Relaxed crystal structures

Zn4P6ON12 (I-43m), relaxed in r2SCAN:
{"group": "I-43m", "cell": {"a": 8.023}, "sites": [["Zn", "8c", 0.1483, 0.1483, 0.1483], ["P", "12d", 0.25, 0.5, 0], ["O", "2a", 0, 0, 0], ["N", "24g", 0.1374, 0.1374, 0.4015]]}

Zn4B6O12S (I-43m), relaxed in r2SCAN:
{"group": "I-43m", "cell": {"a": 7.622}, "sites": [["Zn", "8c", 0.1711, 0.1711, 0.1711], ["B", "12d", 0.25, 0.5, 0], ["S", "2a", 0, 0, 0], ["O", "24g", 0.1429, 0.1429, 0.425]]}

Zn4B6O12Te (I-43m), relaxed in r2SCAN:
{"group": "I-43m", "cell": {"a": 7.752}, "sites": [["Zn", "8c", 0.1873, 0.1873, 0.1873], ["B", "12d", 0.25, 0.5, 0], ["Te", "2a", 0, 0, 0], ["O", "24g", 0.145, 0.145, 0.4334]]}

Zn4P6N12S (I-43m), relaxed in r2SCAN:
{"group": "I-43m", "cell": {"a": 8.177}, "sites": [["Zn", "8c", 0.1658, 0.1658, 0.1658], ["P", "12d", 0.25, 0.5, 0], ["S", "2a", 0, 0, 0], ["N", "24g", 0.1401, 0.1401, 0.41]]}

Zn6CF16 (I-43m), relaxed in r2SCAN:
{"group": "I-43m", "cell": {"a": 10.178}, "sites": [["F", "8c", 0.0751, 0.0751, 0.0751], ["Zn", "12d", 0.25, 0.5, 0], ["C", "2a", 0, 0, 0], ["F", "24g", 0.1406, 0.1406, 0.4456]]}

Zn6SiCl16 (I-43m), relaxed in r2SCAN:
{"group": "I-43m", "cell": {"a": 10.686}, "sites": [["Cl", "8c", 0.8907, 0.8907, 0.8907], ["Zn", "12d", 0.25, 0.5, 0], ["Si", "2a", 0, 0, 0], ["Cl", "24g", 0.1312, 0.1312, 0.3816]]}

Zn4Ga6O12S (I-43m), relaxed in r2SCAN:
{"group": "I-43m", "cell": {"a": 8.649}, "sites": [["Zn", "8c", 0.1578, 0.1578, 0.1578], ["Ga", "12d", 0.25, 0.5, 0], ["S", "2a", 0, 0, 0], ["O", "24g", 0.1319, 0.1319, 0.3828]]}
